Relaxed structures: Fm-3m NaF(100) on P42/nmc HfO2(001)

5 cells of NaF(100) on 4 of HfO2(001), with [031] along [100]; the film is strained by −0.8% and −0.8% in the plane and +0.5% along its normal. The learned potential PET-MAD placed the film on the substrate, for up to three pairs of terminations. DFT then relaxed up to 6 Å on each side of the interface, with the rest of the substrate held and the rest of the film rigid, and the same atoms of each slab alone.

The interface (40 F, 28 Hf, 40 Na and 56 O atoms), relaxed in r2SCAN+rVV10:
164
Lattice="7.1284 0 0 0 7.1284 0 0 0 50.4" pbc="T T F"
O 1.755 0.008 7.249
O 5.319 0.008 7.249
O 1.755 3.572 7.249
O 5.319 3.572 7.249
Hf 1.76 1.789 8.193
Hf 5.324 1.789 8.193
Hf 1.76 5.354 8.193
Hf 5.324 5.354 8.193
O 3.543 1.791 9.127
O 7.107 1.791 9.127
O 3.543 5.355 9.127
O 7.107 5.355 9.127
O 1.761 0.007 9.858
O 5.325 0.007 9.858
O 1.761 3.571 9.858
O 5.325 3.571 9.858
Hf 3.541 0.001 10.831
Hf 7.105 0.001 10.831
Hf 3.541 3.565 10.831
Hf 7.105 3.565 10.831
O 3.56 1.783 11.83
O 7.124 1.783 11.83
O 3.56 5.347 11.83
O 7.124 5.347 11.83
O 1.784 0 12.428
O 5.348 0 12.428
O 1.784 3.564 12.428
O 5.348 3.564 12.428
Hf 1.782 1.782 13.441
Hf 5.346 1.782 13.441
Hf 1.782 5.346 13.441
Hf 5.346 5.346 13.441
O 0 1.782 14.479
O 3.564 1.782 14.479
O 0 5.346 14.479
O 3.564 5.346 14.479
O 1.782 0 14.979
O 5.346 0 14.979
O 1.782 3.564 14.979
O 5.346 3.564 14.979
Hf 0 0 16.017
Hf 3.564 0 16.017
Hf 0 3.564 16.017
Hf 3.564 3.564 16.017
O 0 1.782 17.056
O 3.564 1.782 17.056
O 0 5.346 17.056
O 3.564 5.346 17.056
O 1.782 0 17.555
O 5.346 0 17.555
O 1.782 3.564 17.555
O 5.346 3.564 17.555
Hf 1.782 1.782 18.593
Hf 5.346 1.782 18.593
Hf 1.782 5.346 18.593
Hf 5.346 5.346 18.593
O 7.121 5.737 19.504
O 0.013 1.767 19.604
O 3.543 2.142 19.562
O 3.586 5.334 19.62
O 5.481 3.697 20.077
O 1.918 0.154 20.222
O 1.653 3.811 20.314
O 5.185 0.257 20.383
Hf 3.65 3.69 21.046
Hf 0.052 0.06 21.051
Hf 7.05 3.587 21.355
Hf 3.492 0.138 21.521
O 6.613 5.518 22.024
O 7.017 1.735 22.149
O 3.228 2.036 22.237
O 3.273 5.344 22.28
O 5.219 3.566 22.636
O 1.532 7.085 22.996
O 1.137 3.651 23.249
O 4.598 0.164 23.397
Hf 5.36 5.429 23.686
Hf 0.869 1.733 23.957
Hf 1.863 5.335 24.032
Hf 4.367 2.254 24.054
O 3.916 4.339 24.667
O 7.042 5.629 24.684
O 6.226 1.967 24.838
O 2.593 1.823 24.952
F 2.193 5.67 26.033
Na 3.102 0.499 26.931
Na 1.775 3.083 27.026
Na 4.698 4.576 26.972
Na 0.12 6.087 26.953
Na 6.031 1.782 27.126
F 5.123 6.748 27.069
F 0.957 1.007 27.166
F 3.952 2.552 27.221
F 6.843 3.915 27.221
Na 5.265 6.775 29.346
F 3.116 0.334 29.355
Na 0.998 1.076 29.393
F 5.998 1.771 29.443
Na 3.873 2.484 29.419
F 1.751 3.236 29.37
Na 6.703 3.919 29.404
F 4.527 4.655 29.355
F 0.298 6.056 29.364
Na 2.412 5.36 29.479
Na 3.141 0.362 31.685
F 1.006 1.071 31.693
Na 5.991 1.778 31.7
F 3.849 2.5 31.699
Na 1.71 3.207 31.69
F 6.702 3.926 31.692
Na 4.565 4.636 31.683
F 2.419 5.35 31.71
Na 0.274 6.069 31.683
F 5.268 6.77 31.681
F 3.135 0.359 33.989
Na 0.997 1.072 33.989
F 5.987 1.785 33.989
Na 3.848 2.498 33.989
F 1.71 3.21 33.989
Na 6.7 3.923 33.989
F 4.561 4.636 33.989
Na 2.423 5.349 33.989
F 0.284 6.062 33.989
Na 5.274 6.775 33.989
Na 3.135 0.359 36.273
F 0.997 1.072 36.273
Na 5.987 1.785 36.273
F 3.848 2.498 36.273
Na 1.71 3.21 36.273
F 6.7 3.923 36.273
Na 4.561 4.636 36.273
F 2.423 5.349 36.273
Na 0.284 6.062 36.273
F 5.274 6.775 36.273
F 3.135 0.359 38.558
Na 0.997 1.072 38.558
F 5.987 1.785 38.558
Na 3.848 2.498 38.558
F 1.71 3.21 38.558
Na 6.7 3.923 38.558
F 4.561 4.636 38.558
Na 2.423 5.349 38.558
F 0.284 6.062 38.558
Na 5.274 6.775 38.558
Na 3.142 0.363 40.859
F 1.004 1.076 40.852
Na 5.993 1.788 40.859
F 3.855 2.502 40.852
Na 1.716 3.214 40.859
F 6.706 3.928 40.852
Na 4.567 4.64 40.859
F 2.429 5.353 40.852
Na 0.29 6.065 40.859
F 5.281 6.779 40.852
Na 0.998 1.071 43.139
Na 3.849 2.496 43.139
Na 6.7 3.922 43.139
Na 2.423 5.348 43.139
Na 5.275 6.774 43.139
F 3.137 0.359 43.176
F 5.988 1.785 43.176
F 1.711 3.21 43.176
F 4.562 4.636 43.176
F 0.285 6.062 43.176

The strained slab of Fm-3m NaF(100) alone (40 F and 40 Na atoms), relaxed in r2SCAN+rVV10:
80
Lattice="7.1284 0 0 0 7.1284 0 0 0 30.24" pbc="T T F"
Na 3.132 0.356 7.103
F 0.992 1.071 7.085
Na 5.981 1.782 7.1
F 3.843 2.495 7.085
Na 1.704 3.209 7.101
F 6.694 3.922 7.084
Na 4.555 4.633 7.1
F 2.417 5.347 7.084
Na 0.279 6.061 7.1
F 5.269 6.772 7.084
F 3.13 0.358 9.392
Na 0.991 1.072 9.388
F 5.98 1.784 9.392
Na 3.841 2.497 9.388
F 1.703 3.21 9.392
Na 6.692 3.922 9.387
F 4.554 4.635 9.392
Na 2.416 5.348 9.388
F 0.278 6.061 9.392
Na 5.268 6.773 9.389
Na 3.132 0.36 11.689
F 0.992 1.072 11.688
Na 5.981 1.784 11.688
F 3.842 2.497 11.688
Na 1.702 3.211 11.689
F 6.693 3.923 11.688
Na 4.555 4.635 11.689
F 2.417 5.349 11.689
Na 0.279 6.062 11.69
F 5.269 6.774 11.689
F 3.13 0.359 13.985
Na 0.991 1.072 13.985
F 5.981 1.785 13.985
Na 3.843 2.498 13.985
F 1.704 3.211 13.985
Na 6.694 3.924 13.985
F 4.555 4.637 13.985
Na 2.417 5.349 13.985
F 0.278 6.062 13.985
Na 5.268 6.775 13.985
Na 3.13 0.359 16.27
F 0.991 1.072 16.27
Na 5.981 1.785 16.27
F 3.843 2.498 16.27
Na 1.704 3.211 16.27
F 6.694 3.924 16.27
Na 4.555 4.637 16.27
F 2.417 5.349 16.27
Na 0.278 6.062 16.27
F 5.268 6.775 16.27
F 3.13 0.359 18.555
Na 0.991 1.072 18.555
F 5.981 1.785 18.555
Na 3.843 2.498 18.555
F 1.704 3.211 18.555
Na 6.694 3.924 18.555
F 4.555 4.637 18.555
Na 2.417 5.349 18.555
F 0.278 6.062 18.555
Na 5.268 6.775 18.555
F 0.998 1.077 20.848
F 3.849 2.502 20.848
F 6.7 3.928 20.848
F 2.423 5.354 20.848
F 5.275 6.779 20.848
Na 3.136 0.363 20.855
Na 5.987 1.789 20.855
Na 1.71 3.215 20.855
Na 4.561 4.64 20.855
Na 0.284 6.066 20.855
Na 0.992 1.071 23.135
Na 3.843 2.497 23.135
Na 6.694 3.923 23.135
Na 2.417 5.348 23.135
Na 5.269 6.774 23.135
F 3.131 0.359 23.173
F 5.982 1.785 23.173
F 1.705 3.211 23.173
F 4.556 4.637 23.173
F 0.279 6.062 23.173
